Relaxed surfaces of Zr2BS (P63/mmc)

Miller indices refer to the conventional cell with roughly a = 3.5 Å, c = 12.2 Å. A slab's termination, or an adsorbate's site, needn't be the most stable one. Unless it was free, the lattice is the bulk crystal's, which may come from another functional.

A (10-10) slab (8 B, 8 S and 16 Zr atoms), relaxed in PBEsol:
32
Lattice="3.4812 0 0 0 12.1858 0 0 0 28.0643" pbc="T T F"
S 1.741 3.046 7.543
Zr 0 1.409 8.656
Zr 0 4.684 8.656
B 1.741 0.109 9.539
B 1.741 5.984 9.539
S 0 3.046 10.59
Zr 0 7.293 10.595
Zr 0 10.986 10.595
S 1.741 9.139 11.357
Zr 1.741 1.31 11.615
Zr 1.741 4.783 11.615
B 0 6.094 12.548
B 0 12.184 12.548
Zr 1.741 7.413 13.506
Zr 1.741 10.866 13.506
S 1.741 3.046 13.586
S 0 9.139 14.479
Zr 0 1.32 14.558
Zr 0 4.773 14.558
B 1.741 0.001 15.516
B 1.741 6.092 15.516
Zr 0 7.403 16.449
Zr 0 10.876 16.449
S 0 3.046 16.708
Zr 1.741 1.2 17.469
Zr 1.741 4.893 17.469
S 1.741 9.139 17.474
B 0 6.202 18.526
B 0 12.077 18.526
Zr 1.741 7.502 19.408
Zr 1.741 10.777 19.408
S 0 9.139 20.521

A (10-13) slab (20 B, 20 S and 40 Zr atoms), relaxed in PBEsol:
80
Lattice="6.9625 0 0 1.7406 15.1755 0 0 0 27.1044" pbc="T T F"
B 6.964 4.696 7.701
Zr 6.962 2.587 8.453
Zr 3.48 2.664 8.473
S 1.736 8.007 8.513
S 5.226 8.007 8.515
S 6.962 0.013 8.799
S 3.481 0.099 8.802
B 1.742 11.625 8.777
B 5.221 11.621 8.771
Zr 3.484 13.173 8.841
Zr 6.96 13.172 8.841
Zr 3.481 9.874 8.866
Zr 6.963 9.874 8.875
Zr 1.664 5.346 9.076
Zr 5.298 5.346 9.076
B 1.759 3.083 9.897
B 5.203 3.084 9.896
Zr 1.747 0.818 10.745
Zr 5.215 0.818 10.748
S 3.481 6.12 10.892
S 6.962 6.094 10.896
Zr 1.747 8.108 11.154
Zr 5.216 8.108 11.154
B 3.481 9.764 11.165
B 6.963 9.759 11.163
Zr 1.742 11.374 11.158
Zr 5.221 11.375 11.155
S 3.484 13.407 11.353
S 6.96 13.409 11.354
Zr 3.481 3.527 11.493
Zr 6.962 3.507 11.523
B 3.48 1.274 12.322
B 6.963 1.27 12.324
Zr 1.743 14.234 13.204
Zr 5.22 14.233 13.216
S 1.74 4.349 13.333
S 5.222 4.347 13.336
Zr 3.481 6.36 13.538
Zr 6.963 6.358 13.551
B 1.741 7.988 13.552
B 5.222 7.988 13.552
Zr 3.481 9.618 13.553
Zr 6.963 9.616 13.566
S 1.741 11.627 13.771
S 5.221 11.629 13.769
Zr 1.739 1.743 13.9
Zr 5.224 1.743 13.888
B 3.481 14.707 14.78
B 6.964 14.703 14.783
Zr 6.962 12.449 15.612
Zr 3.482 12.47 15.581
S 3.484 2.567 15.75
S 6.96 2.569 15.752
Zr 1.74 4.602 15.946
Zr 5.222 4.602 15.949
B 3.481 6.217 15.941
B 6.963 6.212 15.939
Zr 1.734 7.869 15.95
Zr 5.228 7.868 15.951
S 3.481 9.882 16.208
S 6.962 9.857 16.212
Zr 5.229 15.158 16.356
Zr 8.697 15.158 16.359
B 1.722 12.893 17.207
B 5.241 12.892 17.208
Zr 1.817 10.631 18.029
Zr 5.145 10.631 18.028
Zr 3.48 6.102 18.229
Zr 6.963 6.102 18.238
S 5.222 0.702 18.303
S 1.741 0.788 18.305
Zr 3.483 2.805 18.263
Zr 6.96 2.804 18.263
B 1.739 4.351 18.328
B 5.223 4.355 18.333
S 1.745 7.97 18.591
S 5.218 7.969 18.59
Zr 6.964 13.312 18.631
Zr 3.481 13.39 18.652
B 3.48 11.28 19.403

A (0001) slab (4 B, 4 S and 8 Zr atoms), relaxed in PBEsol:
16
Lattice="3.4812 0 0 0 6.0297 0 0 0 27.1858" pbc="T T F"
S 1.741 0.933 7.628
Zr 0 1.942 9.208
Zr 1.741 5.109 9.289
B 0 0.011 10.544
B 1.741 3.023 10.52
Zr 0 4.024 11.825
Zr 1.741 1.027 11.86
S 0 2.019 13.604
S 1.741 5.034 13.582
Zr 0 4.041 15.326
Zr 1.741 1.009 15.361
B 1.741 3.026 16.641
B 0 0.009 16.666
Zr 0 2.094 17.897
Zr 1.741 4.957 17.978
S 0 3.948 19.557

A (10-12) slab (8 B, 8 S and 16 Zr atoms), relaxed in PBEsol:
32
Lattice="3.4812 0 0 0 13.596 0 0 0 26.0595" pbc="T T F"
Zr 0 3.273 7.692
S 0 0.912 8.46
Zr 1.741 12.481 8.845
B 1.741 4.004 8.91
B 0 10.963 9.025
S 0 7.378 9.393
Zr 1.741 9.262 9.433
Zr 1.741 1.992 10.259
Zr 0 4.807 10.431
S 1.741 13.174 11.269
Zr 0 11.151 11.434
B 0 2.778 11.674
B 1.741 9.564 11.711
Zr 0 7.945 11.965
S 1.741 5.945 12.082
Zr 0 0.717 12.937
Zr 1.741 3.52 13.123
S 0 11.888 13.977
Zr 1.741 9.887 14.095
B 0 8.269 14.349
B 1.741 1.458 14.386
Zr 1.741 6.681 14.626
S 0 4.658 14.791
Zr 1.741 13.026 15.628
Zr 0 2.245 15.801
Zr 0 8.57 16.627
S 1.741 10.454 16.666
B 1.741 6.869 17.035
B 0 0.232 17.149
Zr 0 5.351 17.214
S 1.741 3.325 17.6
Zr 1.741 0.964 18.367

A (30-32) slab (22 B, 22 S and 44 Zr atoms), relaxed in PBEsol:
88
Lattice="3.4812 0 0 0 37.0512 0 0 0 27.8902" pbc="T T F"
S 1.741 2.785 7.564
Zr 1.741 16.845 8.008
Zr 0 0.99 8.409
S 0 27.391 8.488
Zr 0 4.217 8.93
B 0 17.921 8.963
B 1.741 36.624 9.067
Zr 1.741 25.599 9.338
S 1.741 14.814 9.422
Zr 1.741 28.819 9.864
Zr 0 35.112 9.944
B 1.741 5.359 10.01
B 0 24.166 9.985
Zr 1.741 19.038 10.258
Zr 0 13.013 10.391
S 1.741 33.301 10.432
S 0 2.301 10.581
Zr 0 16.353 10.833
Zr 1.741 22.705 10.806
B 0 29.939 10.949
B 1.741 11.592 10.996
Zr 1.741 0.422 11.314
Zr 0 6.488 11.26
S 0 20.757 11.271
S 1.741 26.897 11.513
Zr 0 10.149 11.823
Zr 1.741 3.852 11.88
B 1.741 17.513 11.965
B 0 36.046 12.043
Zr 1.741 31.148 12.093
Zr 0 25.024 12.235
S 1.741 8.192 12.287
S 0 14.357 12.523
Zr 0 28.446 12.793
Zr 1.741 34.573 12.756
B 1.741 23.575 12.933
B 0 5.002 12.999
Zr 0 18.692 13.091
Zr 1.741 12.5 13.247
S 0 32.694 13.42
S 1.741 1.83 13.55
Zr 1.741 15.922 13.734
Zr 0 22.115 13.658
B 0 11.042 13.945
B 1.741 29.568 13.945
Zr 1.741 6.162 14.156
Zr 0 37.021 14.232
S 1.741 20.254 14.34
S 0 26.441 14.471
Zr 1.741 9.584 14.644
Zr 0 3.392 14.799
B 0 17.082 14.891
B 1.741 35.56 14.958
Zr 1.741 24.562 15.134
Zr 0 30.69 15.097
S 0 7.727 15.367
S 1.741 13.892 15.603
Zr 0 34.111 15.656
B 0 23.089 15.848
Zr 1.741 27.987 15.797
B 1.741 4.571 15.925
Zr 1.741 18.232 16.01
Zr 0 11.935 16.067
S 1.741 32.238 16.377
S 0 1.327 16.62
Zr 0 15.596 16.63
Zr 1.741 21.663 16.576
B 1.741 10.492 16.894
B 0 29.196 16.941
Zr 0 5.731 17.057
Zr 1.741 36.43 17.084
S 0 19.783 17.309
Zr 0 9.072 17.499
S 1.741 25.835 17.458
Zr 1.741 3.046 17.632
B 1.741 16.725 17.88
Zr 0 24.023 17.946
B 0 34.969 17.906
Zr 1.741 30.316 18.026
S 1.741 7.27 18.468
Zr 1.741 33.536 18.553
B 1.741 22.512 18.823
B 0 4.164 18.927
Zr 0 17.867 18.96
S 0 31.744 19.402
Zr 0 21.094 19.481
Zr 1.741 5.239 19.883
S 1.741 19.299 20.326

A (10-13) slab (10 B, 10 S and 20 Zr atoms), relaxed in PBEsol with the first 14 atoms held:
40
Lattice="3.4812 0 0 1.7406 15.1755 0 0 0 26.2643" pbc="T T F"
B 3.481 9.785 11.131
Zr 1.741 11.427 11.098
Zr 1.741 8.143 11.164
S 3.481 13.429 11.333
Zr 3.481 3.539 11.502
B 3.481 1.299 12.342
Zr 1.741 14.234 13.182
S 1.741 4.344 13.35
Zr 3.481 9.63 13.519
Zr 3.481 6.347 13.585
B 1.741 7.988 13.552
S 1.741 11.632 13.754
Zr 1.741 1.743 13.923
B 3.481 14.678 14.763
B 3.481 4.722 7.732
Zr 3.481 2.588 8.461
S 1.741 8.054 8.521
B 1.741 11.646 8.733
S 3.481 0.03 8.814
Zr 3.481 9.898 8.836
Zr 3.481 13.198 8.805
Zr 1.741 5.403 9.045
B 1.741 3.105 9.908
Zr 1.741 0.847 10.742
S 3.481 6.137 10.929
Zr 3.481 12.429 15.596
S 3.481 2.568 15.777
Zr 1.741 4.604 15.971
B 3.481 6.223 15.968
Zr 1.741 7.874 15.957
S 3.481 9.875 16.185
Zr 1.741 15.132 16.368
B 1.741 12.876 17.195
Zr 1.741 10.66 17.944
S 1.741 0.71 18.307
Zr 3.481 2.809 18.279
Zr 3.481 6.116 18.259
B 1.741 4.363 18.363
S 1.741 8.019 18.594
Zr 3.481 13.323 18.617

A (20-23) slab (16 B, 16 S and 32 Zr atoms), relaxed in PBEsol with the first 30 atoms held:
64
Lattice="3.4812 0 0 1.7406 25.9957 0 0 0 27.8176" pbc="T T F"
S 1.741 0.409 11.603
B 3.481 3.614 11.72
Zr 3.481 15.22 11.74
Zr 1.741 18.004 11.701
S 1.741 6.82 11.838
Zr 1.741 24.416 11.937
B 3.481 22.849 12.427
Zr 1.741 21.282 12.917
S 3.481 12.882 13.016
Zr 1.741 4.482 13.114
B 1.741 16.088 13.134
Zr 3.481 1.698 13.153
Zr 1.741 10.893 13.35
S 3.481 19.293 13.251
B 3.481 9.327 13.84
Zr 1.741 7.76 14.331
S 1.741 25.355 14.429
B 1.741 2.565 14.547
Zr 3.481 16.955 14.528
Zr 1.741 14.171 14.566
S 3.481 5.771 14.665
Zr 3.481 23.367 14.763
B 1.741 21.8 15.253
Zr 3.481 20.233 15.744
S 1.741 11.833 15.842
Zr 3.481 3.433 15.941
Zr 1.741 0.649 15.979
B 3.481 15.039 15.96
S 1.741 18.245 16.078
Zr 3.481 9.845 16.176
Zr 3.481 3.75 7.726
S 3.481 1.459 8.694
B 1.741 4.617 8.88
Zr 1.741 16.236 9.095
Zr 3.481 25.453 9.256
B 1.741 23.956 9.587
S 1.741 13.946 10.083
B 3.481 17.085 10.238
Zr 3.481 22.302 10.2
Zr 1.741 2.7 10.378
Zr 3.481 5.45 10.382
S 1.741 20.435 10.407
Zr 3.481 11.945 10.669
B 1.741 10.432 11.004
Zr 3.481 8.834 11.597
B 1.741 8.273 16.652
Zr 3.481 6.731 17.102
Zr 1.741 15.944 17.303
S 3.481 24.207 17.275
B 3.481 1.589 17.428
Zr 3.481 13.125 17.38
S 1.741 4.728 17.473
Zr 1.741 22.345 17.482
B 3.481 20.685 18.09
Zr 1.741 19.19 18.428
Zr 1.741 2.502 18.706
S 3.481 10.681 18.688
B 1.741 14.067 18.823
Zr 1.741 8.806 18.879
S 3.481 17.195 18.99
B 3.481 7.145 19.468
Zr 1.741 5.611 19.844
Zr 3.481 14.91 19.967
S 3.481 3.682 20.313

A (10-11) slab (8 B, 8 S and 16 Zr atoms), relaxed in PBEsol with the first 13 atoms held:
32
Lattice="3.4812 0 0 1.7406 12.5532 0 0 0 27.7499" pbc="T T F"
B 3.481 4.466 11.714
S 1.741 1.268 11.958
Zr 1.741 11.883 12.514
Zr 1.741 5.485 13.001
B 3.481 10.381 13.177
Zr 3.481 2.723 13.353
Zr 1.741 8.879 13.841
S 3.481 6.941 14.397
B 1.741 3.742 14.641
S 3.481 0.544 14.884
Zr 3.481 11.159 15.44
Zr 3.481 4.761 15.928
B 1.741 9.657 16.104
Zr 3.481 4.135 7.714
B 1.741 5.129 8.761
S 3.481 1.983 8.953
Zr 1.741 0.069 9.731
Zr 3.481 6.125 10.154
B 1.741 11.163 10.23
Zr 1.741 3.405 10.478
Zr 3.481 9.654 10.993
S 1.741 7.699 11.356
Zr 1.741 2.017 16.321
Zr 3.481 8.171 16.718
S 1.741 6.227 17.308
B 3.481 3.118 17.627
S 3.481 12.271 17.847
Zr 1.741 10.438 18.253
Zr 1.741 4.167 18.795
B 3.481 8.852 19.017
Zr 1.741 7.375 19.567
S 3.481 5.516 20.257

A (11-24) slab (14 B, 14 S and 28 Zr atoms), relaxed in PBEsol:
56
Lattice="6.0297 0 0 0 14.0346 0 0 0 25.3562" pbc="T T F"
Zr 1.14 3.209 7.703
Zr 4.889 10.226 7.703
S 2.031 0.97 8.103
S 3.998 7.987 8.103
B 3.03 4.312 8.228
B 3 11.33 8.228
Zr 4.931 5.513 8.928
Zr 1.099 12.53 8.928
Zr 4.009 2.367 9.104
Zr 2.02 9.384 9.104
S 5.056 0.055 9.647
B 6.021 3.577 9.612
S 0.973 7.073 9.647
B 0.009 10.595 9.612
Zr 2.003 4.683 10.301
Zr 4.027 11.701 10.301
Zr 0.999 1.542 10.524
Zr 5.031 8.559 10.524
B 3.018 2.686 11.182
S 4.009 6.184 11.165
B 3.011 9.704 11.182
S 2.02 13.201 11.165
Zr 5.015 3.814 11.836
Zr 1.015 10.831 11.836
Zr 4.044 0.7 12.034
Zr 1.985 7.717 12.034
B 0 1.836 12.678
S 1.002 5.345 12.678
B 0 8.853 12.678
S 5.028 12.362 12.678
Zr 1.985 2.972 13.323
Zr 4.044 9.99 13.323
Zr 5.015 6.876 13.52
Zr 1.015 13.893 13.52
B 3.011 0.986 14.174
S 4.009 4.506 14.191
B 3.018 8.003 14.174
S 2.02 11.523 14.191
Zr 5.031 2.131 14.832
Zr 0.999 9.148 14.832
Zr 2.003 6.006 15.055
Zr 4.027 13.024 15.055
B 0.009 0.095 15.745
S 0.973 3.617 15.709
B 6.021 7.112 15.745
S 5.056 10.634 15.709
Zr 2.02 1.305 16.252
Zr 4.009 8.323 16.252
Zr 4.931 5.177 16.428
Zr 1.099 12.194 16.428
B 3.03 6.377 17.128
B 3 13.394 17.128
S 3.998 2.703 17.253
S 2.031 9.72 17.253
Zr 4.889 0.464 17.654
Zr 1.14 7.481 17.654

A (20-21) slab (14 B, 14 S and 28 Zr atoms), relaxed in PBEsol with the first 24 atoms held:
56
Lattice="3.4812 0 0 1.7406 24.5573 0 0 0 27.5015" pbc="T T F"
B 3.481 5.307 11.649
Zr 1.741 12.765 11.559
Zr 3.481 22.405 11.739
Zr 1.741 16.235 11.988
S 1.741 2.16 12.272
B 3.481 11.353 12.397
S 1.741 20.547 12.521
Zr 1.741 6.472 12.806
Zr 3.481 0.302 13.055
B 3.481 17.4 13.145
Zr 1.741 9.941 13.235
Zr 3.481 3.771 13.484
S 1.741 14.253 13.768
B 3.481 23.447 13.893
S 3.481 8.083 14.017
Zr 1.741 18.565 14.302
B 1.741 4.936 14.641
Zr 3.481 12.395 14.551
Zr 1.741 22.035 14.731
Zr 3.481 15.865 14.98
S 3.481 1.79 15.264
B 1.741 10.983 15.389
S 3.481 20.177 15.513
Zr 3.481 6.102 15.798
Zr 3.481 4.488 7.727
S 1.741 15.013 7.782
B 1.741 5.602 8.646
Zr 3.481 13.23 8.674
Zr 3.481 16.514 9.089
S 3.481 2.498 9.206
B 1.741 11.816 9.377
Zr 3.481 6.766 9.907
B 1.741 17.717 10.124
Zr 1.741 0.694 10.213
Zr 3.481 10.392 10.303
Zr 1.741 4.097 10.558
S 3.481 14.627 10.794
S 1.741 8.487 10.902
B 1.741 23.829 10.859
Zr 3.481 18.864 11.366
Zr 3.481 24.432 15.965
Zr 3.481 9.579 16.174
B 1.741 17.1 16.169
Zr 1.741 3.477 16.402
S 3.481 13.778 16.806
B 1.741 23.015 16.905
S 1.741 7.715 16.99
Zr 3.481 18.291 17.205
Zr 1.741 12.009 17.429
Zr 3.481 21.586 17.615
B 3.481 4.637 17.659
B 3.481 10.518 18.378
S 1.741 19.806 18.504
Zr 1.741 5.833 18.7
Zr 1.741 9.119 19.098
S 3.481 7.34 19.993

A (10-15) slab (24 B, 24 S and 48 Zr atoms), relaxed in PBEsol:
96
Lattice="6.9625 0 0 1.7406 19.3836 0 0 0 26.3719" pbc="T T F"
S 1.741 18.325 7.606
S 5.222 18.447 7.597
B 6.962 3.662 7.657
Zr 6.962 1.389 7.826
Zr 3.482 1.452 7.854
Zr 1.745 10.757 8.245
Zr 5.218 10.754 8.249
B 3.481 12.316 8.552
B 6.963 12.313 8.553
Zr 1.74 13.841 9.039
Zr 5.222 13.838 9.041
Zr 1.658 3.909 9.169
Zr 5.305 3.909 9.169
S 1.737 6.577 9.234
S 5.225 6.576 9.233
B 1.757 1.514 9.357
B 5.206 1.514 9.358
S 3.485 15.774 9.523
S 6.959 15.775 9.523
Zr 3.478 18.444 9.518
Zr 6.966 18.444 9.518
Zr 3.482 8.336 9.993
Zr 6.961 8.335 9.995
B 1.741 9.976 10.388
B 5.221 9.974 10.389
Zr 3.482 11.542 10.822
Zr 6.961 11.541 10.822
Zr 3.481 1.534 10.989
Zr 6.963 1.491 11.025
S 3.481 4.195 11.096
S 6.963 4.163 11.092
B 1.741 18.514 11.222
B 5.222 18.518 11.228
S 1.74 13.446 11.522
S 5.222 13.447 11.526
Zr 1.741 16.131 11.514
Zr 5.222 16.138 11.518
Zr 1.749 6.067 11.84
Zr 5.214 6.065 11.839
B 3.48 7.661 12.245
B 6.963 7.658 12.238
Zr 1.742 9.245 12.655
Zr 5.221 9.239 12.667
Zr 3.481 18.553 12.855
Zr 6.963 18.553 12.856
S 1.739 1.846 12.978
S 5.224 1.846 12.979
B 3.481 16.18 13.186
B 6.962 16.18 13.186
S 3.48 11.131 13.393
S 6.964 11.131 13.394
Zr 3.481 13.808 13.516
Zr 6.963 13.808 13.517
Zr 3.482 3.738 13.705
Zr 6.961 3.731 13.717
B 1.74 5.319 14.134
B 5.223 5.316 14.127
Zr 3.489 6.912 14.533
Zr 6.954 6.91 14.532
S 1.741 18.914 14.85
S 5.222 18.913 14.846
Zr 1.741 16.229 14.858
Zr 5.222 16.222 14.854
B 1.741 13.847 15.15
B 5.222 13.843 15.144
S 1.74 8.814 15.28
S 5.222 8.782 15.275
Zr 1.74 11.486 15.347
Zr 5.222 11.443 15.383
Zr 1.742 1.436 15.55
Zr 5.221 1.435 15.55
B 3.482 3.003 15.983
B 6.962 3.001 15.984
Zr 1.742 4.642 16.377
Zr 5.221 4.641 16.378
S 3.485 16.586 16.849
S 6.959 16.586 16.849
Zr 3.478 13.916 16.854
Zr 6.966 13.916 16.854
B 3.497 11.463 17.014
B 6.946 11.463 17.015
S 3.479 6.401 17.139
S 6.966 6.4 17.138
Zr 3.399 9.068 17.203
Zr 7.045 9.068 17.203
Zr 1.741 18.52 17.333
Zr 5.221 18.523 17.33
B 1.74 0.664 17.819
B 5.222 0.661 17.819
Zr 3.485 2.223 18.123
Zr 6.959 2.22 18.127
Zr 5.221 11.525 18.518
Zr 1.741 11.588 18.546
B 1.741 9.315 18.715
S 5.222 13.914 18.775
S 1.741 14.036 18.766

A (11-25) slab (16 B, 16 S and 32 Zr atoms), relaxed in PBEsol with the first 23 atoms held:
64
Lattice="6.0297 0 0 3.0148 14.9745 0 0 0 26.4244" pbc="T T F"
Zr 4.02 10.973 11.134
S 4.02 5.414 11.442
Zr 7.035 14.83 11.749
Zr 5.025 2.98 11.842
B 3.015 8.905 11.796
S 8.04 12.395 12.15
B 6.03 0.912 12.504
Zr 2.01 6.836 12.458
Zr 7.035 9.961 12.55
S 1.005 4.402 12.858
B 6.03 7.893 13.212
Zr 4.02 13.818 13.166
Zr 2.01 1.968 13.259
S 5.025 11.384 13.566
Zr 5.025 5.825 13.874
B 6.03 14.875 13.92
Zr 4.02 8.95 13.967
S 4.02 3.391 14.275
B 3.015 6.881 14.629
Zr 7.035 12.806 14.582
Zr 5.025 0.957 14.675
S 8.04 10.372 14.983
Zr 2.01 4.813 15.291
Zr 1.146 2.785 7.678
S 2.026 0.498 7.854
B 3.032 3.826 8.318
Zr 4.968 9.897 8.368
S 4.056 7.555 8.537
Zr 4.009 12.986 8.504
B 3.035 10.964 8.921
Zr 4.004 1.812 8.999
Zr 4.922 4.975 9.132
S 8.041 14.385 9.289
B 6.023 2.968 9.611
Zr 2.066 8.808 9.696
Zr 7.068 11.956 9.782
S 7.023 6.449 10.015
Zr 0.998 0.841 10.318
Zr 2.004 3.996 10.421
B 6.051 9.918 10.355
S 5.036 13.383 10.732
Zr 5.054 7.845 11.01
B 3.018 1.921 11.095
B 3.015 13.863 15.326
Zr 7 7.942 15.403
S 1.01 2.383 15.7
Zr 4.025 11.779 15.999
B 6.004 5.878 16.053
Zr 5.032 14.932 16.101
S 5.037 9.327 16.404
Zr 5.012 3.806 16.734
Zr 3.951 6.973 16.732
B 6.034 12.803 16.809
S 4.034 1.347 17.135
Zr 7.138 10.795 17.297
B 2.975 4.823 17.429
Zr 8.057 13.958 17.424
S 2.002 8.296 17.878
Zr 1.99 2.77 18.011
Zr 7.102 5.935 18.103
B 3.003 11.935 18.093
S 0.986 0.265 18.557
B 6.251 3.924 18.665
Zr 4.886 12.971 18.748
